Relaxed structures: I-42m V3S(110) on Fm-3m LaMg3(111)

4 cells of V3S(110) on 5 of LaMg3(111), with [001] along [1-21]; the film is strained by +1.2% and −0.5% in the plane and −0.3% along its normal. The learned potential PET-MAD placed the film on the substrate, for up to three pairs of terminations. DFT then relaxed up to 6 Å on each side of the interface, with the rest of the substrate held and the rest of the film rigid, and the same atoms of each slab alone.

The interface (15 La, 45 Mg, 32 S and 96 V atoms), relaxed in r2SCAN+rVV10:
188
Lattice="0 9.1483 0 -13.2045 -4.5742 0 0 0 38.4" pbc="T T F"
Mg -10.559 -3.044 6.697
Mg -13.2 1.53 6.697
Mg -7.919 1.53 6.697
Mg -2.637 1.53 6.697
Mg -5.278 6.104 6.697
Mg -13.199 -1.523 7.945
Mg -7.917 -1.523 7.945
Mg -10.558 3.052 7.945
Mg -5.276 3.052 7.945
Mg -2.635 7.626 7.945
Mg -13.2 -4.572 8.224
Mg -10.559 0.003 8.224
Mg -5.277 0.003 8.224
Mg -7.918 4.577 8.224
Mg -2.636 4.577 8.224
La -10.562 -3.042 9.78
La -13.202 1.532 9.78
La -7.921 1.532 9.78
La -2.639 1.532 9.78
La -5.28 6.107 9.78
Mg -13.2 -1.52 10.979
Mg -7.918 -1.52 10.979
Mg -10.559 3.055 10.979
Mg -5.277 3.055 10.979
Mg -2.636 7.629 10.979
Mg -10.564 0 11.96
Mg -5.282 0 11.96
Mg 0 0 11.96
Mg -7.923 4.574 11.96
Mg -2.641 4.574 11.96
Mg -10.564 -3.049 13.039
Mg -7.923 1.525 13.039
Mg -2.641 1.525 13.039
Mg -5.282 6.099 13.039
Mg 0 6.099 13.039
La -7.905 -1.533 14.177
La -10.564 3.073 14.228
La -5.277 3.08 14.165
La -13.191 -1.564 14.334
La -2.608 7.645 14.303
Mg -5.274 0.022 15.12
Mg -2.696 4.555 15.057
Mg -10.456 0.05 15.181
Mg -7.888 4.585 15.174
Mg -13.198 4.54 15.529
Mg -7.769 1.612 16.006
Mg -0.095 6.003 16.035
Mg -10.446 -3.155 16.167
Mg -2.716 1.569 16.195
Mg -5.279 6.157 16.228
Mg -8.114 -1.384 17.517
Mg -5.13 3.056 17.503
La -11.271 -0.62 18.229
Mg -0.289 1.571 18.177
La -11.428 3.16 18.242
La -2.346 4.619 18.249
Mg -1.921 8.145 18.194
La -5.301 -0.005 18.371
La -7.651 4.733 18.431
Mg -8.569 1.395 18.665
V -10.581 -3.421 20.538
V -6.389 -2.132 20.471
V -8.675 -1.133 20.53
V -2.19 1.175 20.543
V -6.402 2.43 20.491
V -12.969 -4.359 20.563
V -3.901 -1.179 20.647
V -12.992 0.238 20.569
V -4.104 3.379 20.567
V -10.576 1.202 20.723
V -8.817 3.428 20.753
S -4.516 5.679 20.815
V -2.2 5.864 20.825
S -4.487 1.107 20.902
S -1.754 3.504 20.932
S -11.014 -1.102 20.983
S -11.09 3.482 21
S -8.302 5.748 21.003
S -1.633 8.104 21.015
S -8.282 1.149 21.122
V -13.002 -2.251 21.498
V -6.354 -0.053 21.651
V -12.973 2.304 21.666
V -6.394 4.54 21.657
V -10.339 -2.232 22.903
V -7.551 -2.213 22.937
V -3.732 0.066 22.907
V -5.137 2.356 22.918
V -2.384 2.366 22.913
V -3.751 4.63 22.89
V -5.122 6.916 22.927
V -9.002 0.023 23.005
V -11.761 0.085 22.955
V -0.965 0.146 22.974
V -10.342 2.349 22.962
V -7.548 2.375 23.003
V -8.983 4.639 22.964
V -11.748 4.701 22.957
V -0.972 4.654 22.955
V -2.359 6.946 22.969
V -12.941 -2.304 24.103
V -6.333 -0.049 24.136
V -12.94 2.267 24.148
V -6.335 4.539 24.138
S -11.029 -1.123 24.842
S -4.433 1.163 24.841
S -4.422 5.738 24.837
S -8.232 1.15 24.887
S -1.633 3.438 24.856
S -11.039 3.463 24.861
S -8.226 5.732 24.869
S -1.625 8.031 24.877
V -10.589 -3.392 25.295
V -8.697 -1.124 25.301
V -3.984 -1.119 25.293
V -10.594 1.17 25.305
V -2.095 1.179 25.301
V -8.7 3.452 25.308
V -3.991 3.461 25.284
V -2.088 5.733 25.3
V -12.933 -0.004 25.6
V -6.331 2.284 25.6
V -12.933 4.571 25.6
V -6.331 6.858 25.6
V -12.938 -2.289 26.918
V -6.336 -0.002 26.918
V -12.938 2.285 26.918
V -6.336 4.572 26.918
V -10.604 -1.107 27.198
V -8.685 1.152 27.204
V -4.002 1.181 27.198
V -2.083 3.439 27.204
V -10.604 3.468 27.198
V -8.685 5.726 27.204
V -4.002 5.755 27.198
V -2.083 8.013 27.204
S -11.044 -3.411 27.611
S -8.228 -1.142 27.602
S -4.442 -1.124 27.611
S -1.626 1.145 27.602
S -11.044 1.163 27.611
S -8.228 3.432 27.602
S -4.442 3.45 27.611
S -1.626 5.719 27.602
V -12.94 -0.069 28.328
V -6.337 2.218 28.328
V -12.94 4.505 28.328
V -6.337 6.793 28.328
V -8.927 -2.196 29.534
V -7.579 0.032 29.548
V -10.37 0.092 29.54
V -2.325 0.091 29.534
V -0.977 2.32 29.548
V -8.927 2.378 29.534
V -3.768 2.379 29.54
V -7.579 4.607 29.548
V -10.37 4.666 29.54
V -2.325 4.665 29.534
V -0.977 6.894 29.548
V -3.768 6.953 29.54
V -11.714 -2.253 29.554
V -5.112 0.034 29.554
V -11.714 2.321 29.554
V -5.112 4.609 29.554
V -12.946 -0.023 30.787
V -6.344 2.264 30.787
V -12.946 4.551 30.787
V -6.344 6.838 30.787
V -10.539 -1.147 31.583
V -8.747 1.134 31.582
V -3.937 1.14 31.583
V -10.539 3.427 31.583
V -2.145 3.421 31.582
V -8.747 5.708 31.582
V -3.937 5.714 31.583
V -2.145 7.995 31.582
S -11.083 -3.462 31.741
S -8.207 -1.18 31.748
S -4.481 -1.175 31.741
S -11.083 1.112 31.741
S -1.605 1.107 31.748
S -8.207 3.394 31.748
S -4.481 3.399 31.741
S -1.605 5.681 31.748
V -12.947 -2.104 31.876
V -6.345 0.183 31.876
V -12.947 2.47 31.876
V -6.345 4.757 31.876

The strained slab of I-42m V3S(110) alone (32 S and 96 V atoms), relaxed in r2SCAN+rVV10:
128
Lattice="0 9.1483 0 -13.2045 -4.5742 0 0 0 25.6" pbc="T T F"
V -11.519 -3.932 7.226
V -4.917 -1.645 7.226
V -11.519 0.642 7.226
V -4.917 2.929 7.226
V -9.107 -2.936 7.339
S -9.65 -0.69 7.292
V -7.332 -0.643 7.344
V -2.505 -0.649 7.339
V -9.108 1.638 7.339
S -6.792 1.604 7.31
S -3.047 1.597 7.292
V -0.73 1.644 7.344
S -9.65 3.884 7.291
V -7.332 3.931 7.344
V -2.505 3.925 7.339
S -0.19 3.891 7.31
S -6.792 6.178 7.31
S -3.047 6.171 7.293
V -0.73 6.218 7.344
S -0.19 8.465 7.309
V -11.522 -1.834 8.213
V -4.919 0.453 8.213
V -11.521 2.74 8.213
V -4.919 5.027 8.213
V -12.738 -4.057 9.481
V -8.929 -1.784 9.451
V -6.136 -1.77 9.481
V -12.738 0.517 9.481
V -10.301 0.514 9.474
V -7.505 0.507 9.462
V -2.327 0.502 9.451
V -8.929 2.79 9.451
V -6.136 2.804 9.481
V -3.698 2.801 9.474
V -0.903 2.795 9.462
V -10.3 5.088 9.474
V -7.505 5.082 9.461
V -2.327 5.077 9.451
V -3.698 7.375 9.474
V -0.903 7.369 9.461
V -11.511 -1.885 10.69
V -4.909 0.402 10.69
V -11.511 2.689 10.69
V -4.909 4.976 10.691
S -9.613 -0.689 11.392
S -6.801 1.592 11.404
S -3.011 1.598 11.392
S -9.614 3.885 11.392
S -0.199 3.88 11.404
S -6.801 6.167 11.404
S -3.011 6.172 11.392
S -0.199 8.454 11.404
V -9.16 -2.972 11.837
V -7.267 -0.689 11.839
V -2.558 -0.685 11.837
V -9.16 1.603 11.838
V -0.665 1.599 11.839
V -7.267 3.886 11.839
V -2.558 3.889 11.838
V -0.665 6.173 11.839
V -11.508 0.431 12.144
V -4.906 2.718 12.144
V -11.508 5.005 12.144
V -4.906 7.292 12.144
V -11.513 -1.854 13.463
V -4.911 0.433 13.463
V -11.513 2.72 13.463
V -4.911 5.007 13.463
V -9.179 -0.672 13.742
V -7.26 1.587 13.748
V -2.577 1.615 13.742
V -9.179 3.902 13.742
V -0.657 3.874 13.748
V -7.26 6.161 13.748
V -2.577 6.189 13.742
V -0.657 8.448 13.748
S -6.803 -0.707 14.146
S -0.201 1.58 14.146
S -6.803 3.867 14.146
S -0.201 6.154 14.146
S -9.619 -2.976 14.156
S -3.016 -0.689 14.156
S -9.619 1.598 14.156
S -3.016 3.885 14.156
V -11.514 0.366 14.873
V -4.912 2.653 14.873
V -11.514 4.94 14.873
V -4.912 7.227 14.873
V -12.756 -1.82 16.092
V -10.289 -1.818 16.098
V -7.502 -1.762 16.078
V -8.944 0.527 16.084
V -6.154 0.467 16.092
V -3.687 0.469 16.098
V -0.9 0.525 16.078
V -12.756 2.754 16.092
V -10.289 2.756 16.098
V -7.502 2.812 16.078
V -2.342 2.814 16.084
V -6.154 5.041 16.092
V -3.687 5.043 16.098
V -8.944 5.101 16.084
V -0.9 5.099 16.078
V -2.342 7.388 16.084
V -11.521 0.412 17.331
V -4.918 2.699 17.331
V -11.521 4.986 17.331
V -4.918 7.273 17.331
V -9.113 -0.712 18.128
V -7.322 1.569 18.126
V -2.511 1.575 18.128
V -9.113 3.862 18.128
V -0.719 3.856 18.126
V -7.322 6.143 18.126
V -2.511 6.149 18.128
V -0.719 8.43 18.126
S -9.658 -3.027 18.285
S -6.782 -0.745 18.292
S -3.055 -0.74 18.285
S -9.658 1.547 18.285
S -0.179 1.542 18.292
S -6.782 3.829 18.292
S -3.055 3.834 18.285
S -0.179 6.116 18.292
V -11.522 -1.669 18.421
V -4.92 0.618 18.421
V -11.522 2.905 18.421
V -4.92 5.192 18.421

The interface (15 La, 45 Mg, 32 S and 96 V atoms), relaxed in r2SCAN+rVV10:
188
Lattice="0 9.1483 0 -13.2045 -4.5742 0 0 0 38.4" pbc="T T F"
Mg -7.921 -1.518 6.93
Mg -10.562 3.056 6.93
Mg -5.28 3.056 6.93
Mg 0.001 3.056 6.93
Mg -2.64 7.63 6.93
Mg -13.203 -4.567 7.495
Mg -10.562 0.007 7.495
Mg -5.28 0.007 7.495
Mg -7.921 4.581 7.495
Mg -2.639 4.581 7.495
La -10.562 -3.042 8.665
La -7.921 1.533 8.665
La -2.64 1.533 8.665
La -5.281 6.107 8.665
La 0.001 6.107 8.665
Mg -13.202 -1.518 9.887
Mg -7.92 -1.518 9.887
Mg -10.561 3.056 9.887
Mg -5.279 3.056 9.887
Mg -2.638 7.63 9.887
Mg -10.562 0.001 10.861
Mg -5.28 0 10.861
Mg 0.001 0 10.861
Mg -7.921 4.575 10.861
Mg -2.64 4.575 10.861
Mg -10.564 -3.049 11.949
Mg -7.923 1.525 11.949
Mg -2.641 1.525 11.949
Mg -5.282 6.099 11.949
Mg 0 6.099 11.949
La -7.923 -1.525 13.027
La -10.564 3.049 13.027
La -5.282 3.049 13.027
La 0 3.049 13.027
La -2.641 7.624 13.027
Mg -10.606 -0.033 14.282
Mg -5.253 -0.019 14.395
Mg -0.002 0.032 14.382
Mg -2.634 4.548 14.375
Mg -7.917 4.469 14.768
Mg -10.615 -2.991 15.043
Mg -2.647 1.609 14.984
Mg -0.154 6.123 15.023
Mg -7.847 1.364 15.126
Mg -5.132 6.1 15.11
Mg -10.64 2.408 16.099
Mg -0.081 2.994 16.133
Mg -7.63 -1.93 16.202
Mg -2.587 8.096 16.227
Mg -5.064 3.05 16.423
La -9.736 -0.301 17.801
Mg -12.897 0.834 17.867
La -13.101 4.072 17.921
La -3.069 5.434 17.915
La -5.269 -0.02 17.983
Mg -2.392 1.966 18.027
Mg -7.503 2.425 17.957
La -9.742 4.66 18.003
Mg -6.359 5.47 18.283
Mg -12.238 -1.954 18.709
V -4.954 2.934 19.949
V -2.608 -0.762 20.208
V -7.345 -0.743 20.318
V -11.56 0.643 20.275
V -4.968 7.383 20.265
V -11.588 -3.959 20.413
V -9.158 -2.914 20.43
V -9.135 1.679 20.351
V -7.377 3.845 20.41
V -2.504 3.831 20.412
V -0.755 6.172 20.399
S -6.776 1.549 20.473
S -3.157 1.525 20.493
V -0.832 1.639 20.531
S -9.639 -0.599 20.679
S -0.241 3.92 20.728
S -6.885 6.148 20.747
S -3.037 6.129 20.664
S -0.335 8.486 20.733
S -9.652 3.948 20.756
V -4.95 4.934 21.24
V -11.576 2.761 21.337
V -11.544 -1.806 21.427
V -4.966 0.387 21.375
V -8.929 -1.772 22.63
V -7.54 0.494 22.564
V -2.369 0.461 22.562
V -6.147 2.774 22.578
V -3.732 2.774 22.584
V -2.352 5.049 22.65
V -3.755 7.345 22.639
V -12.783 -4.042 22.716
V -6.163 -1.785 22.681
V -12.77 0.55 22.707
V -10.336 0.552 22.677
V -8.938 2.773 22.66
V -0.961 2.784 22.703
V -7.574 5.039 22.694
V -10.335 5.122 22.73
V -1.001 7.361 22.67
V -4.945 0.39 23.838
V -4.939 4.935 23.817
V -11.537 -1.867 23.879
V -11.545 2.691 23.856
S -6.853 1.592 24.52
S -3.025 1.596 24.514
S -9.637 -0.691 24.57
S -9.636 3.876 24.588
S -0.24 3.88 24.602
S -6.82 6.145 24.592
S -3.051 6.158 24.565
S -0.232 8.43 24.599
V -9.179 -2.969 25.017
V -7.296 -0.688 24.993
V -2.598 -0.681 24.987
V -9.185 1.598 25.015
V -0.701 1.581 25.019
V -7.288 3.865 25.007
V -2.602 3.874 25.012
V -0.714 6.168 25.022
V -11.54 0.42 25.312
V -4.937 2.708 25.312
V -11.54 4.995 25.312
V -4.937 7.282 25.312
V -11.545 -1.865 26.631
V -4.943 0.422 26.631
V -11.545 2.709 26.631
V -4.943 4.996 26.631
V -9.211 -0.682 26.91
V -7.292 1.576 26.916
V -2.608 1.605 26.91
V -9.211 3.892 26.91
V -0.689 3.863 26.916
V -7.292 6.15 26.916
V -2.608 6.179 26.91
V -0.689 8.438 26.916
S -9.65 -2.987 27.323
S -6.835 -0.718 27.314
S -3.048 -0.7 27.323
S -9.65 1.587 27.323
S -0.233 1.569 27.314
S -6.835 3.856 27.314
S -3.048 3.874 27.323
S -0.233 6.143 27.314
V -11.546 0.355 28.041
V -4.944 2.643 28.041
V -11.546 4.93 28.041
V -4.944 7.217 28.041
V -7.534 -1.772 29.246
V -0.931 0.515 29.246
V -7.534 2.802 29.246
V -0.931 5.089 29.246
V -12.788 -1.831 29.26
V -10.321 -1.829 29.266
V -8.976 0.516 29.253
V -6.186 0.457 29.26
V -3.719 0.458 29.266
V -12.788 2.744 29.26
V -10.321 2.745 29.266
V -2.374 2.803 29.253
V -6.186 5.031 29.26
V -3.719 5.033 29.266
V -8.976 5.09 29.253
V -2.374 7.377 29.253
V -11.552 0.401 30.499
V -4.95 2.688 30.499
V -11.552 4.975 30.499
V -4.95 7.262 30.499
V -9.145 -0.723 31.296
V -7.354 1.558 31.294
V -2.543 1.564 31.296
V -0.751 3.845 31.294
V -9.145 3.851 31.296
V -7.354 6.132 31.294
V -2.543 6.138 31.296
V -0.751 8.419 31.294
S -9.689 -3.038 31.453
S -6.813 -0.756 31.46
S -3.087 -0.751 31.453
S -9.689 1.536 31.453
S -0.211 1.531 31.46
S -6.813 3.818 31.46
S -3.087 3.823 31.453
S -0.211 6.105 31.46
V -11.554 -1.68 31.589
V -4.952 0.607 31.589
V -11.554 2.894 31.589
V -4.952 5.181 31.589

The interface (15 La, 45 Mg, 32 S and 96 V atoms), relaxed in r2SCAN+rVV10:
188
Lattice="0 9.1483 0 -13.2045 -4.5742 0 0 0 38.4" pbc="T T F"
La -10.563 0.008 6.89
La -5.281 0.008 6.89
La 0.001 0.008 6.89
La -7.922 4.582 6.89
La -2.64 4.582 6.89
Mg -10.56 -3.044 8.06
Mg -13.2 1.53 8.06
Mg -7.919 1.531 8.06
Mg -2.637 1.53 8.06
Mg -5.278 6.105 8.06
Mg -7.924 -1.522 8.997
Mg -10.565 3.052 8.997
Mg -5.283 3.052 8.997
Mg -0.001 3.052 8.997
Mg -2.642 7.627 8.997
Mg -10.563 0.002 10.087
Mg -5.281 0.002 10.087
Mg 0.001 0.002 10.087
Mg -7.922 4.577 10.087
Mg -2.64 4.576 10.087
La -10.565 -3.047 11.212
La -7.924 1.527 11.212
La -2.642 1.527 11.212
La -5.283 6.101 11.212
La -0.001 6.101 11.212
Mg -7.923 -1.525 12.249
Mg -10.564 3.049 12.249
Mg -5.282 3.049 12.249
Mg 0 3.049 12.249
Mg -2.641 7.624 12.249
Mg -10.564 0 13.327
Mg -5.282 0 13.327
Mg 0 0 13.327
Mg -7.923 4.574 13.327
Mg -2.641 4.574 13.327
Mg -2.481 1.704 14.335
Mg -10.431 -3.093 14.398
Mg -0.134 5.924 14.392
Mg -8.055 1.569 14.464
Mg -5.183 6.046 14.581
La -5.234 2.811 15.369
La -10.833 3.007 15.367
La -7.893 -1.462 15.518
La -2.536 7.895 15.491
La -12.977 -1.646 15.671
Mg -2.491 4.62 16.238
Mg -7.998 4.299 16.545
Mg -10.518 0.025 17.294
Mg -5.272 -0.157 17.384
Mg -2.833 1.784 17.504
Mg -10.212 -2.986 17.627
Mg -13.191 1.747 17.558
Mg -7.882 1.354 17.844
Mg -4.484 6.04 17.79
Mg -12.869 -4.224 18.004
Mg -10.289 3.071 18.376
Mg -5.777 3.382 18.352
Mg -7.341 6.343 18.547
Mg -2.251 8.305 18.622
Mg -1.118 3.809 18.651
V -8.175 -0.495 20.125
V -1.531 1.638 20.237
V -8.157 4.028 20.204
V -1.529 6.255 20.223
V -12.306 -1.91 20.277
V -10.535 0.503 20.325
V -5.795 0.507 20.356
V -12.436 2.695 20.355
V -3.858 2.713 20.364
V -10.544 5.04 20.4
V -4.033 7.27 20.424
V -5.691 5.102 20.504
S -10.034 -1.8 20.626
S -12.839 0.379 20.611
S -3.404 4.993 20.644
S -12.833 -4.158 20.725
S -6.3 -1.752 20.711
S -3.479 0.417 20.651
S -10.101 2.776 20.796
S -6.198 2.804 20.769
V -8.152 1.58 21.285
V -8.163 6.143 21.349
V -1.525 3.804 21.412
V -1.563 8.389 21.379
V -10.76 -2.935 22.624
V -12.15 -0.691 22.633
V -9.376 -0.613 22.646
V -4.17 -0.687 22.659
V -6.971 -0.597 22.677
V -10.774 1.592 22.677
V -5.545 1.604 22.669
V -2.76 1.613 22.67
V -0.33 1.631 22.669
V -12.128 3.882 22.682
V -4.155 3.883 22.652
V -9.367 3.962 22.701
V -6.952 3.952 22.704
V -5.581 6.21 22.677
V -2.772 6.196 22.669
V -0.339 6.188 22.651
V -8.16 1.542 23.848
V -1.553 3.806 23.864
V -8.165 6.128 23.854
V -1.556 8.372 23.856
S -12.867 -4.148 24.583
S -10.065 -1.841 24.562
S -6.261 -1.835 24.582
S -12.851 0.431 24.566
S -3.454 0.425 24.585
S -10.064 2.726 24.584
S -6.257 2.721 24.585
S -3.458 5 24.581
V -12.408 -1.848 25.007
V -10.511 0.442 25.02
V -5.806 0.449 25.026
V -12.411 2.723 25.019
V -3.911 2.723 25.014
V -10.516 5.024 25.012
V -5.809 5.017 25.02
V -3.916 7.295 25.015
V -8.157 -0.731 25.319
V -1.555 1.556 25.319
V -8.157 3.843 25.319
V -1.555 6.13 25.319
V -8.162 1.557 26.637
V -1.56 3.845 26.637
V -8.162 6.132 26.637
V -1.56 8.419 26.637
V -12.43 -4.121 26.917
V -10.511 -1.863 26.923
V -5.828 -1.834 26.917
V -3.909 0.425 26.923
V -12.43 0.453 26.917
V -10.511 2.712 26.923
V -5.828 2.74 26.917
V -3.909 4.999 26.923
S -12.87 -1.851 27.331
S -10.054 0.418 27.321
S -6.268 0.436 27.331
S -12.87 2.723 27.331
S -3.452 2.705 27.321
S -10.054 4.992 27.321
S -6.268 5.01 27.331
S -3.452 7.279 27.321
V -8.163 -0.796 28.048
V -1.561 1.491 28.048
V -8.163 3.778 28.048
V -1.561 6.065 28.048
V -9.405 -2.982 29.267
V -12.196 -2.923 29.259
V -2.803 -0.695 29.267
V -10.753 -0.637 29.253
V -5.594 -0.636 29.259
V -9.405 1.592 29.267
V -6.938 1.594 29.273
V -4.151 1.65 29.253
V -12.196 1.652 29.259
V -10.753 3.937 29.253
V -5.594 3.939 29.259
V -2.803 3.879 29.267
V -0.336 3.881 29.273
V -6.938 6.168 29.273
V -4.151 6.224 29.253
V -0.336 8.455 29.273
V -8.17 -0.751 30.506
V -1.568 1.536 30.506
V -8.17 3.824 30.506
V -1.568 6.111 30.506
V -12.365 -4.162 31.303
V -10.573 -1.88 31.301
V -5.763 -1.875 31.303
V -12.365 0.412 31.303
V -3.971 0.407 31.301
V -10.573 2.694 31.301
V -5.763 2.7 31.303
V -3.971 4.981 31.301
S -12.909 -1.903 31.46
S -10.033 0.379 31.467
S -6.307 0.385 31.46
S -12.909 2.672 31.46
S -3.431 2.666 31.467
S -10.033 4.954 31.467
S -6.307 4.959 31.46
S -3.431 7.241 31.467
V -8.171 -2.831 31.596
V -1.569 -0.544 31.596
V -8.171 1.743 31.596
V -1.569 4.03 31.596
